Relaxed surfaces of BaGd2O4 (Pnma)

Miller indices refer to the conventional cell with roughly a = 10.5 Å, b = 3.5 Å, c = 12.3 Å. A slab's termination, or an adsorbate's site, needn't be the most stable one. Unless it was free, the lattice is the bulk crystal's, which may come from another functional.

A (213) slab (20 Ba, 40 Gd and 80 O atoms), relaxed in r2SCAN:
140
Lattice="12.6342 0 0 5.8644 15.0682 0 0 0 29.2063" pbc="T T F"
O 11.863 12.14 8.304
Gd 9.954 11.565 9.039
O 14.405 13.645 9.114
Ba 5.284 10.459 9.25
O 3.809 8.219 9.279
Gd 13.732 11.586 9.388
Ba 2.389 3.259 9.526
O 12.24 6.505 9.503
Gd 14.222 7.415 9.463
O 7.071 8.578 9.59
O 7.638 11.61 9.56
Ba 12.09 14.598 9.565
Gd 5.616 6.895 9.782
O 4.251 4.904 9.854
O 11.069 0.878 9.955
O 7.29 5.369 9.962
Ba 9.645 7.016 9.961
O 4.528 1.808 10.099
O 13.605 9.345 10.07
Gd 6.096 3.441 10.217
O 10.1 9.794 10.342
O 9.885 13.315 10.254
Gd 16.104 13.993 10.449
Gd 10.166 2.754 10.506
O 12.443 3.458 10.459
O 7.906 2.166 10.726
O 15.654 11.638 10.816
Gd 7.716 13.349 10.989
Gd 7.958 9.846 11.222
O 12.603 11.93 11.255
Gd 12.341 5.408 11.495
O 14.519 6.514 11.457
O 5.547 13.58 11.639
O 10.122 4.802 11.703
Gd 11.987 9.618 11.692
Ba 12.896 1.365 11.81
Ba 15.836 9.17 11.793
O 5.253 6.904 11.944
O 5.729 9.997 11.921
O 2.454 3.23 12.108
Gd 3.718 5.248 12.14
O 5.476 3.656 12.323
O 14.91 14.329 12.253
Gd 4.109 1.606 12.365
O 11.543 7.537 12.376
O 7.965 11.825 12.501
O 8.447 14.994 12.479
O 10.363 1.98 12.606
Ba 7.674 5.38 12.612
O 8.174 8.11 12.683
Ba 10.634 12.876 12.727
Gd 8.035 1.245 12.827
Gd 14.315 12.205 12.797
O 5.912 0.39 13.103
Gd 5.651 11.869 13.207
O 13.686 9.923 13.274
Gd 6.037 8.283 13.615
O 10.675 10.237 13.576
O 12.562 4.727 13.803
Gd 10.406 3.809 13.924
Gd 10.05 7.968 14.028
Ba 13.816 7.311 14.114
O 16.176 11.968 14.143
O 8.162 3.099 14.161
Ba 16.761 14.854 14.199
Gd 1.746 3.469 14.43
O 3.277 5.17 14.36
O 3.79 8.278 14.356
O 12.836 12.628 14.478
O 13.071 1.489 14.552
O 3.473 1.907 14.655
O 9.573 5.837 14.729
O 6.498 13.294 14.847
Gd 8.028 14.996 14.776
O 5.983 10.187 14.851
O 8.383 0.297 15.046
Ba 5.648 3.611 15.005
O 6.232 6.498 15.065
Ba 8.593 11.154 15.09
Gd 12.358 10.497 15.178
Gd 12.003 14.656 15.282
O 9.846 13.739 15.405
O 11.733 8.228 15.631
Gd 16.37 10.182 15.591
O 8.723 8.542 15.933
Gd 4.123 6.595 15.999
O 10.632 3.009 16.107
Gd 8.51 2.151 16.379
Gd 8.094 6.26 16.409
Ba 11.775 5.59 16.477
O 14.235 10.355 16.525
O 6.181 1.417 16.601
Ba 14.735 13.085 16.592
O 13.962 3.47 16.728
O 14.443 6.639 16.706
Gd 12.435 1.791 16.841
O 10.867 10.928 16.832
O 16.933 14.809 16.884
O 7.5 4.136 16.955
O 1.457 0.166 17.1
Gd 6.056 13.216 17.066
O 4.044 8.468 17.285
O 4.522 11.56 17.262
Ba 3.649 2.032 17.395
Ba 6.573 9.295 17.411
Gd 10.421 8.847 17.514
O 12.286 13.663 17.504
O 4.226 4.889 17.572
O 7.889 11.95 17.749
Gd 10.067 13.057 17.711
O 9.805 6.534 17.953
Gd 14.449 8.619 17.984
Gd 2.057 5.116 18.218
O 6.755 6.828 18.391
O 8.639 1.231 18.481
Gd 6.378 0.642 18.7
O 9.965 15.007 18.748
Gd 6.305 4.472 18.758
O 12.308 8.671 18.866
O 12.522 5.15 18.951
Gd 16.313 15.023 18.989
O 12.015 1.589 19.107
O 8.804 9.121 19.136
Ba 12.761 11.449 19.241
O 15.119 13.095 19.244
O 5.476 2.519 19.252
Gd 16.793 11.568 19.423
O 5.524 13.559 19.354
Ba 10.313 3.868 19.629
O 14.768 6.854 19.649
O 15.338 9.885 19.616
Ba 1.521 0.138 19.679
Gd 8.185 11.05 19.742
O 10.167 11.961 19.703
Gd 8.676 6.881 19.819
O 5.965 10.244 19.927
Ba 4.49 8.001 19.951
O 8 4.822 20.097
Gd 12.453 6.9 20.166
O 10.544 6.329 20.904

A (112) slab (16 Ba, 32 Gd and 64 O atoms), relaxed in r2SCAN with the first 42 atoms held:
112
Lattice="11.0715 0 0 2.2307 13.9543 0 0 0 27.341" pbc="T T F"
Ba 3.301 2.398 11.604
O 8.466 2.625 11.587
O 1.457 0.411 11.931
Gd 10.58 1.708 11.894
Gd 11.71 8.695 11.904
Gd 5.602 5.515 12.067
Gd 6.732 12.478 12.064
Gd 6.57 1.476 12.349
Gd 7.7 8.439 12.347
Gd 1.592 5.259 12.509
Gd 2.722 12.246 12.52
O 11.845 13.543 12.483
O 4.836 11.329 12.827
Ba 10.001 11.557 12.809
O 5.641 3.473 13.08
Ba 3.908 8.571 13.083
O 4.55 0.523 13.17
O 7.55 6.189 13.175
O 12.639 10.394 13.182
O 9.814 8.68 13.283
O 1.543 7.274 13.586
O 10.643 5.089 13.755
O 2.373 3.683 14.058
O 10.619 1.968 14.159
O 4.637 6.173 14.166
O 7.637 11.84 14.171
Ba 8.279 3.791 14.258
O 6.546 8.89 14.261
Ba 2.186 0.806 14.532
O 7.351 1.033 14.514
Gd 9.465 0.117 14.821
Gd 10.594 7.103 14.832
O 2.572 12.774 14.858
Gd 4.487 3.924 14.994
Gd 5.616 10.887 14.992
Gd 6.585 6.848 15.274
Gd 7.686 13.839 15.277
Gd 11.549 3.668 15.437
Gd 12.678 10.655 15.447
O 10.73 11.952 15.41
Ba 8.886 9.965 15.737
O 3.721 9.738 15.754
Ba 10.626 6.668 8.231
O 1.427 8.305 8.172
O 1.7 5.127 8.425
O 7.507 1.153 8.527
O 4.606 6.561 8.486
Ba 4.279 4.047 8.627
O 6.836 9.3 8.559
O 8.985 12.131 8.656
O 9.631 4.282 8.904
O 2.512 2.03 9.066
Gd 0.594 3.304 9.071
Gd 5.698 0.034 9.217
Gd 6.562 7.192 9.233
Gd 1.641 10.159 9.174
Gd 8.688 10.115 9.421
Gd 7.781 3.053 9.522
Gd 2.684 6.865 9.488
Ba 11.143 13.3 9.603
Gd 1.673 0.044 9.712
O 10.79 1.196 9.661
Ba 5.115 10.338 9.994
O 2.779 12.015 9.955
O 5.924 12.998 9.999
O 6.723 5.034 10.069
O 8.69 7.765 10.202
O 5.607 2.13 10.315
O 10.931 10.274 10.357
O 2.677 8.986 10.649
O 11.751 6.697 10.869
O 3.486 5.245 11.163
O 5.758 7.788 11.235
O 0.673 3.546 11.251
Ba 9.409 5.464 11.315
O 7.66 10.5 11.322
O 8.749 13.443 11.261
O 4.526 1.863 16.02
Ba 2.778 6.899 16.026
O 6.429 4.574 16.106
O 11.514 8.817 16.09
O 5.669 12.874 16.081
O 8.701 7.118 16.178
O 11.507 5.666 16.472
O 9.51 3.377 16.692
O 1.256 2.089 16.984
O 6.58 10.233 17.026
O 3.496 4.597 17.139
Ba 7.071 2.024 17.348
O 5.463 7.329 17.272
O 8.494 13.319 17.342
O 9.408 0.348 17.387
Gd 10.514 12.319 17.629
O 12.468 11.166 17.68
Ba 3.274 13.017 17.738
Gd 4.406 9.31 17.819
Gd 3.499 2.248 17.92
Gd 9.503 5.498 17.853
Gd 5.625 5.171 18.108
Gd 6.488 12.329 18.124
Gd 10.545 2.203 18.167
Gd 11.593 9.059 18.27
O 9.675 10.333 18.275
O 2.556 8.081 18.437
O 3.201 0.232 18.685
Ba 7.908 8.316 18.714
O 5.35 3.062 18.782
O 4.68 11.21 18.814
O 7.58 5.802 18.855
O 10.487 7.235 18.916
Ba 1.56 5.695 19.11
O 10.76 4.058 19.169

A (210) slab (16 Ba, 32 Gd and 64 O atoms), relaxed in r2SCAN:
112
Lattice="12.2599 0 0 0 12.6342 0 0 0 27.4027" pbc="T T F"
O 6.545 5.866 8.122
O 11.845 12.183 8.122
Ba 10.926 1.816 8.553
O 3.415 4.764 8.637
Ba 7.463 8.134 8.553
O 2.714 11.081 8.637
O 1.594 2.127 8.702
O 4.536 8.444 8.702
O 11.286 4.316 9.05
O 7.104 10.634 9.05
Gd 1.341 4.308 9.122
Gd 4.789 10.625 9.122
Gd 7.489 4.326 9.262
Gd 10.901 10.643 9.262
Gd 4.718 6.306 9.383
Gd 1.412 12.623 9.383
Ba 4.048 2.464 9.636
Ba 2.082 8.781 9.636
O 5.299 0.224 9.709
O 0.831 6.541 9.709
Gd 7.51 0.097 9.79
Gd 10.88 6.414 9.79
O 8.151 2.277 10.11
O 10.239 8.594 10.11
O 8.791 5.651 10.256
O 9.599 11.968 10.256
O 5.975 4.707 10.742
O 0.155 11.025 10.742
O 11.884 1.537 10.928
O 6.506 7.854 10.928
O 2.655 0.6 11.33
O 1.911 4.038 11.304
O 3.475 6.917 11.33
O 4.219 10.355 11.304
Ba 10.431 3.601 11.644
Ba 7.959 9.918 11.644
O 11.304 6.206 11.948
O 7.086 12.523 11.948
Gd 1.381 6.216 11.971
Gd 4.748 12.533 11.971
Gd 7.493 6.195 12.091
Gd 10.896 12.513 12.091
Gd 1.336 2.08 12.399
Gd 4.794 8.397 12.399
Gd 7.473 2.158 12.521
Gd 10.917 8.475 12.521
O 5.218 2.079 12.602
O 0.912 8.396 12.602
Ba 4.29 4.554 12.803
Ba 1.84 10.871 12.803
O 9.567 1.34 13.156
O 8.143 4.25 13.21
O 8.823 7.657 13.156
O 10.247 10.567 13.21
O 0.257 0.425 13.635
O 5.873 6.742 13.635
O 12.004 3.485 13.766
O 6.386 9.803 13.766
O 2.693 2.57 14.246
O 2.015 5.976 14.191
O 3.437 8.887 14.246
O 4.115 12.293 14.191
Ba 10.419 5.672 14.601
Ba 7.971 11.989 14.601
O 7.042 1.829 14.799
O 11.348 8.146 14.799
Gd 4.787 1.751 14.882
Gd 1.343 8.068 14.882
Gd 10.924 1.829 15.003
Gd 7.465 8.146 15.003
Gd 1.364 4.032 15.31
Gd 4.766 10.349 15.31
Gd 7.511 4.01 15.432
Gd 10.879 10.327 15.432
O 5.174 4.02 15.454
O 0.956 10.337 15.454
Ba 1.828 0.308 15.759
Ba 4.302 6.625 15.759
O 9.605 3.31 16.071
O 8.039 6.188 16.097
O 8.785 9.627 16.071
O 10.351 12.505 16.097
O 0.377 2.372 16.472
O 5.753 8.689 16.472
O 12.107 5.52 16.659
O 6.283 11.837 16.659
O 2.661 4.575 17.146
O 3.469 10.892 17.146
O 4.108 1.632 17.292
O 2.022 7.949 17.292
Gd 4.75 3.812 17.612
Gd 1.38 10.13 17.612
O 6.96 3.685 17.692
O 11.43 10.002 17.692
Ba 8.213 1.446 17.769
Ba 10.177 7.764 17.769
Gd 10.849 3.921 18.018
Gd 7.541 10.239 18.018
Gd 1.36 5.901 18.14
Gd 4.77 12.218 18.14
Gd 7.47 5.918 18.28
Gd 10.92 12.235 18.28
O 5.155 5.91 18.35
O 0.974 12.227 18.35
O 10.666 1.782 18.698
O 7.724 8.099 18.698
Ba 1.335 2.093 18.848
O 9.545 5.462 18.762
Ba 4.795 8.411 18.848
O 8.845 11.779 18.762
O 0.416 4.361 19.279
O 5.714 10.678 19.279

A (012) slab (16 Ba, 32 Gd and 64 O atoms), relaxed in r2SCAN:
112
Lattice="10.499 0 0 0 14.1315 0 0 0 28.9092" pbc="T T F"
O 6.217 0.399 8.283
O 5.719 11.585 8.331
Ba 7.881 12.635 8.569
O 4.047 8.494 8.722
Ba 2.266 2.943 9.106
O 2.401 5.42 9.102
Gd 5.975 9.518 9.136
Gd 4.339 6.411 9.302
Gd 4.638 13.182 9.322
Gd 5.987 2.248 9.364
O 9.717 6.811 9.632
O 8.149 10.23 9.591
O 10.389 3.56 9.751
O 5.23 4.315 9.869
O 6.473 7.334 9.901
O 1.158 0.666 10.089
Ba 7.912 5.21 10.221
O 4.467 1.199 10.405
Gd 0.784 5.583 10.579
Gd 9.482 8.715 10.586
Ba 2.625 9.246 10.621
O 3.048 12.045 10.55
Gd 9.741 1.667 10.688
O 7.456 2.125 10.94
Gd 0.882 12.667 10.894
O 5.963 12.865 11.05
O 5.323 9.823 11.234
O 9.27 13.501 11.294
O 0.245 10.552 11.439
O 3.986 6.788 11.489
O 2.272 3.923 11.908
O 0.762 7.532 11.886
Ba 7.873 11.313 12.013
Gd 6.04 7.796 12.092
Gd 4.459 4.565 12.173
Gd 6.075 0.646 12.259
Ba 2.646 1.194 12.322
O 9.738 4.975 12.436
O 8.255 8.432 12.429
Gd 4.408 11.609 12.382
O 10.3 1.877 12.763
O 6.468 5.584 12.816
O 1.229 13.012 13.035
O 5.112 2.569 13.106
Ba 7.841 3.407 13.48
Gd 9.703 6.962 13.53
O 2.994 10.214 13.531
O 4.511 13.615 13.471
Gd 0.808 3.786 13.644
Gd 9.672 13.976 13.663
Ba 2.642 7.363 13.774
Gd 0.763 10.719 13.766
O 7.474 0.378 13.994
O 5.984 11.117 14.06
O 5.361 8.047 14.267
O 9.284 11.777 14.41
O 4.035 5.051 14.499
O 0.111 8.781 14.642
O 0.735 5.711 14.849
O 2.224 2.318 14.915
Gd 6.013 6.109 15.143
Ba 7.892 9.465 15.135
Gd 4.422 2.852 15.247
Gd 6.057 13.042 15.265
O 9.76 3.213 15.438
O 8.244 6.614 15.379
Gd 4.454 9.866 15.379
Ba 2.591 13.421 15.429
O 10.362 0.128 15.803
O 6.479 3.816 15.874
O 5.05 0.82 16.146
O 1.219 11.244 16.093
Gd 9.658 5.219 16.528
O 3.006 8.396 16.48
O 4.488 11.853 16.473
Ba 7.896 1.502 16.587
Gd 0.826 2.051 16.65
Gd 9.708 12.263 16.736
Gd 0.79 9.032 16.817
Ba 2.623 5.515 16.897
O 6.012 9.296 17.023
O 7.521 12.905 17.001
O 9.235 10.04 17.42
O 5.495 6.276 17.47
O 4.021 3.327 17.615
O 0.074 7.005 17.675
O 0.714 3.963 17.859
O 2.207 0.571 17.969
Gd 6.131 4.161 18.015
Gd 4.491 1.03 18.221
Ba 7.875 7.582 18.288
Gd 4.233 8.113 18.323
Gd 6.034 11.246 18.33
O 8.298 4.784 18.359
O 9.716 1.497 18.504
Ba 2.662 11.618 18.688
O 6.408 2.03 18.821
O 1.224 9.494 19.008
O 10.479 12.513 19.041
O 5.14 13.268 19.158
O 2.899 6.598 19.318
O 4.467 10.017 19.277
Gd 0.738 0.448 19.545
Gd 9.887 3.646 19.587
Gd 9.588 10.417 19.607
Gd 0.725 7.31 19.773
O 7.65 11.409 19.807
Ba 7.516 13.885 19.803
O 9.296 8.334 20.188
Ba 2.632 4.193 20.341
O 0.967 2.298 20.626
O 0.47 5.243 20.578

A (312) slab (20 Ba, 40 Gd and 80 O atoms), relaxed in r2SCAN:
140
Lattice="14.1315 0 0 -5.2431 13.924 0 0 0 27.6043" pbc="T T F"
O 10.233 1.73 8.054
Ba 11.335 3.997 8.423
O 3.304 7.297 8.477
O 10.457 6.536 8.618
Ba -2.702 10.993 8.587
Gd 1.437 8.371 8.776
Gd 8.985 8.378 8.82
O 13.368 0.13 8.894
Gd 0.909 1.486 8.945
Gd 8.201 1.779 8.894
O -0.187 3.442 8.887
O -0.677 9.334 8.91
O -2.865 13.497 8.878
O 8.549 10.476 9.085
Ba 2.583 4.854 9.262
Gd 11.381 0.47 9.569
O 0.499 6.709 9.618
O 6.119 1.68 9.734
O 5.206 5.154 9.656
Gd 4.243 0.362 9.797
O 2.942 2.285 9.766
Gd 5.068 7.32 9.796
Gd -1.746 7.399 9.82
Ba 3.211 11.724 9.776
O 0.511 12.439 9.957
O 8.543 3.469 10.149
O 10.632 8.817 10.07
O 7.385 7.963 10.212
O 4.86 9.729 10.176
O 8.985 0.436 10.376
O 1.877 9.462 10.613
Gd 6.92 10.368 10.75
Ba -4.76 12.662 10.762
O 11.587 2.192 10.889
Gd 6.118 3.657 10.961
O 12.008 5.468 11.038
Ba 9.119 5.814 10.982
Gd -0.15 10.529 10.958
Gd -0.69 3.648 11.065
O 6.393 12.598 11.109
O 0.509 1.572 11.165
O -2.336 11.344 11.201
O 3.977 7.189 11.742
O -1.164 8.513 11.829
O 1.277 4.345 11.949
O 3.982 0.482 12.024
Gd 9.544 2.297 11.996
Gd 2.516 2.362 12.005
Ba 1.543 13.875 11.99
Ba 1.172 6.983 12.147
Gd -3.329 9.418 12.192
Gd 3.703 9.39 12.198
O 8.7 10.336 12.321
O 4.39 3.595 12.365
O 3.187 11.701 12.374
O 6.808 5.43 12.458
O 7.353 2.442 12.8
O 5.693 10.143 12.893
Ba 12.994 0.899 13.14
O 9.809 4.202 13.117
O 0.088 11.357 13.079
Gd 5.236 12.421 13.119
O 10.207 7.456 13.243
Ba 7.319 7.96 13.25
Gd -1.879 12.511 13.217
Gd 11.658 5.639 13.306
O -1.24 3.595 13.402
Gd 4.596 5.622 13.365
O -4.13 13.241 13.458
O 10.137 0.778 13.584
O 2.247 9.142 14.021
O -2.859 10.603 14.146
Gd 7.788 4.298 14.24
O -0.508 6.325 14.203
Gd 0.726 4.281 14.299
Ba 5.065 1.96 14.355
O 2.177 2.464 14.361
Gd 9.021 11.333 14.388
O 2.575 5.718 14.488
Ba -0.609 9.021 14.465
Gd 1.906 11.423 14.487
O 7.053 12.487 14.526
O 1.449 13.701 14.712
O 5.031 7.478 14.805
O 5.575 4.49 15.147
O 7.994 6.325 15.239
O 3.955 12.143 15.231
O -1.558 13.508 15.284
Gd 1.582 0.502 15.412
Gd 8.682 0.53 15.408
Ba 11.213 2.937 15.459
Gd 2.841 7.623 15.61
Gd 9.869 7.558 15.6
O 8.403 9.438 15.581
Ba 5.599 9.968 15.616
O 11.107 5.575 15.656
O 13.548 1.406 15.776
O 8.407 2.731 15.862
O -2.256 8.348 16.44
O -4.654 12.5 16.404
Gd -1.057 6.272 16.54
O 0.748 11.246 16.496
Ba 3.265 4.106 16.623
O 0.377 4.452 16.567
Gd 6.267 6.263 16.644
Gd 7.292 13.315 16.648
O 0.797 7.728 16.716
Ba -2.23 11.182 16.843
Gd 0.221 13.476 16.855
O 10.508 0.458 16.993
O 3.4 9.484 17.229
O 7.524 0.191 17.429
O 5.001 1.958 17.393
O 1.753 1.103 17.534
O 3.842 6.45 17.456
O 6.631 11.405 17.648
Gd 0 2.52 17.785
Gd 7.318 2.6 17.809
O 9.443 7.634 17.839
Gd 8.142 9.558 17.808
Ba 3.931 12.12 17.83
O 7.181 4.767 17.948
O 6.266 8.24 17.87
O 11.886 3.21 17.988
Gd 1.003 9.449 18.036
Ba 9.803 5.066 18.345
O -1.408 13.368 18.52
O 13.062 0.586 18.695
O -1.559 6.479 18.718
Gd 4.184 8.141 18.711
Gd -2.656 8.434 18.66
O -0.984 9.79 18.71
O 10.007 10.346 18.727
Gd 3.4 1.542 18.785
Gd 10.949 1.549 18.83
O 1.928 3.384 18.987
Ba -4.286 12.851 19.019
O 9.082 2.622 19.128
Ba 1.051 5.922 19.183
O 2.151 8.19 19.551

A (101) slab (8 Ba, 16 Gd and 32 O atoms), relaxed in r2SCAN with the first 29 atoms held:
56
Lattice="3.5141 0 0 0 16.1411 0 0 0 32.6163" pbc="T T F"
Gd 0.879 12.208 12.378
O 0.879 9.973 13.002
O 2.636 2.141 13.279
Gd 2.636 8.569 13.376
O 0.879 15.507 13.779
O 2.636 12.636 13.869
Ba 2.636 4.999 14.081
O 0.879 7.088 14.077
Gd 0.879 1.555 14.609
Gd 2.636 14.586 15.134
O 2.636 9.053 15.666
Ba 0.879 11.142 15.662
O 0.879 3.505 15.874
O 2.636 0.634 15.964
Gd 0.879 7.572 16.367
O 0.879 14 16.464
O 2.636 6.168 16.742
Gd 2.636 3.933 17.366
O 2.636 11.699 17.695
Ba 0.879 0.309 18.029
O 0.879 8.522 18.489
Gd 0.879 13.04 18.577
O 0.879 4.598 18.827
O 2.636 2.231 18.891
Gd 2.636 9.93 19.141
O 2.636 14.448 19.228
Ba 2.636 6.52 19.689
O 0.879 11.272 20.023
Gd 0.879 2.896 20.352
O 0.879 11.682 8.624
Gd 2.636 12.764 9.352
O 2.636 4.968 9.904
Ba 0.879 9.588 10.123
Gd 0.879 6.017 10.683
O 0.879 13.81 10.697
O 0.879 1.628 10.776
O 2.636 11.368 11.023
Gd 2.636 3.003 11.148
O 2.636 7.757 11.115
Ba 2.636 15.843 11.662
O 0.879 4.468 12.148
O 0.879 0.625 20.959
O 2.636 9.094 21.332
Gd 2.636 15.414 21.312
O 0.879 6.114 21.671
O 2.636 3.171 21.841
Ba 2.636 11.77 22.013
O 0.879 13.882 21.976
Gd 0.879 8.075 22.61
Gd 2.636 5.137 23.263
Ba 0.879 1.829 23.585
O 2.636 7.353 23.719
O 2.636 15.875 23.672
Gd 0.879 14.229 24.148
O 0.879 4.192 24.177
O 2.636 12.946 24.287
